Relaxed surfaces of Rb2HgH4 (P21/m)

Miller indices refer to the conventional cell with roughly a = 6.3 Å, b = 6.2 Å, c = 8.6 Å, beta = 103.7°. A slab's termination, or an adsorbate's site, needn't be the most stable one. Unless it was free, the lattice is the bulk crystal's, which may come from another functional.

A (10-1) slab (16 H, 4 Hg and 8 Rb atoms), relaxed in r2SCAN:
28
Lattice="6.1608 0 0 0 9.3756 0 0 0 24.916" pbc="T T F"
Rb 1.54 5.391 8.029
H 1.54 2.348 8.26
Rb 4.621 1.054 8.467
H 4.621 5.235 8.646
H 3.157 7.799 8.559
H 6.084 7.799 8.559
Hg 4.621 6.956 9.165
Hg 1.54 2.42 10.034
H 1.54 4.117 10.67
H 0.118 1.592 10.784
H 2.963 1.592 10.784
Rb 1.54 8.266 10.943
H 4.621 7.079 10.988
Rb 4.621 4.071 11.372
Rb 1.54 2.471 13.544
H 1.54 8.838 13.928
Rb 4.621 7.651 13.973
H 3.198 4.949 14.132
H 6.043 4.949 14.132
H 4.621 2.425 14.246
Hg 4.621 4.122 14.882
Hg 1.54 8.961 15.751
H 1.54 1.307 16.27
Rb 1.54 5.487 16.449
H 0.077 8.119 16.357
H 3.003 8.119 16.357
H 4.621 4.194 16.656
Rb 4.621 1.151 16.887

A (011) slab (24 H, 6 Hg and 12 Rb atoms), relaxed in r2SCAN:
42
Lattice="6.2912 0 0 -2.0678 10.3933 0 0 0 28.825" pbc="T T F"
H -0.158 3.171 8.092
Rb 4.612 0.571 8.158
H 3.266 6.157 8.257
Rb 0.331 6.151 8.367
H -1.734 8.847 8.367
Hg 3.546 7.627 9.218
H 2.293 1.88 9.36
Hg 0.733 2.721 9.573
H 1.997 8.388 9.776
H 5.915 1.625 10.525
Rb 3.91 4.12 10.574
H 0.934 4.211 10.593
H 4.535 7.125 10.659
Rb -0.458 9.81 10.989
Rb 2.603 7.309 12.876
H 3.262 2.542 13.226
H 3.904 10.026 13.162
Rb 0.309 2.615 13.282
H 4.527 5.16 13.357
H 0.173 8.762 13.992
Hg 3.517 3.982 14.275
Hg -1.362 9.5 14.55
H 1.982 4.721 14.833
Rb 3.914 0.475 15.543
H 3.919 8.322 15.468
H 0.961 0.548 15.599
H 4.543 3.456 15.663
Rb -0.448 6.173 15.949
Rb 2.614 3.673 17.836
H 3.912 6.358 18.166
H 1.221 9.271 18.232
H 4.6 1.464 18.3
Rb -1.754 9.363 18.251
H 0.159 5.095 19.049
Hg 3.491 0.369 19.252
H 1.93 1.21 19.465
Hg 4.901 5.856 19.607
H 3.89 4.635 20.458
Rb 1.825 7.332 20.458
H -1.11 7.325 20.568
Rb -0.389 2.519 20.667
H 2.313 10.312 20.733

A (101) slab (24 H, 6 Hg and 12 Rb atoms), relaxed in r2SCAN:
42
Lattice="6.1608 0 0 0 11.8295 0 0 0 27.4905" pbc="T T F"
H 1.54 1.891 7.635
Rb 4.621 2.926 8.04
H 3.134 5.787 8.387
H 6.107 5.787 8.387
Hg 1.54 1.013 9.154
Rb 1.54 8.101 9.191
H 1.54 11.051 9.195
Hg 4.621 6.17 9.286
H 4.621 7.935 9.778
Rb 4.621 11.004 10.074
H 0.119 1.57 10.175
H 2.961 1.57 10.175
Rb 1.54 4.338 10.443
H 4.621 5.122 10.778
H 1.54 6.632 12.389
H 3.19 10.23 12.631
H 6.052 10.23 12.631
Rb 4.621 7.298 12.705
Rb 1.54 0.82 12.791
H 1.54 3.827 13.479
Hg 4.621 10.699 13.633
Hg 1.54 5.576 13.858
H 4.621 0.618 14.012
Rb 4.621 3.625 14.7
Rb 1.54 8.977 14.786
H 0.109 6.045 14.86
H 2.971 6.045 14.86
H 4.621 9.643 15.101
H 1.54 11.153 16.713
Rb 4.621 0.108 17.048
H 3.199 2.875 17.315
H 6.042 2.875 17.315
Rb 1.54 5.271 17.417
H 1.54 8.34 17.713
Hg 1.54 10.105 18.204
Hg 4.621 3.433 18.337
H 4.621 5.224 18.295
Rb 4.621 8.174 18.3
H 0.054 10.488 19.103
H 3.027 10.488 19.103
Rb 1.54 1.52 19.451
H 4.621 2.555 19.855

A (100) slab (16 H, 4 Hg and 8 Rb atoms), relaxed in r2SCAN:
28
Lattice="6.1608 0 0 0 8.6221 0 0 0 27.032" pbc="T T F"
H 1.54 0.774 8.078
H 1.54 3.859 8.565
Rb 4.621 0.15 8.893
Hg 1.54 2.174 9.116
Rb 4.621 4.182 9.157
H 0.122 2.07 10.302
H 2.958 2.07 10.302
H 3.197 6.71 10.592
H 6.045 6.71 10.592
Hg 4.621 6.569 11.694
Rb 1.54 4.451 11.819
Rb 1.54 0.049 12.044
H 4.621 4.896 12.346
H 4.621 7.834 12.948
H 1.54 2.297 14.084
H 1.54 5.235 14.686
Rb 4.621 1.46 14.988
Rb 4.621 5.679 15.212
Hg 1.54 3.562 15.338
H 0.116 3.421 16.44
H 2.964 3.421 16.44
H 3.203 8.06 16.73
H 6.039 8.06 16.73
Rb 1.54 5.949 17.875
Hg 4.621 7.957 17.916
Rb 1.54 1.359 18.139
H 4.621 6.272 18.467
H 4.621 0.735 18.954
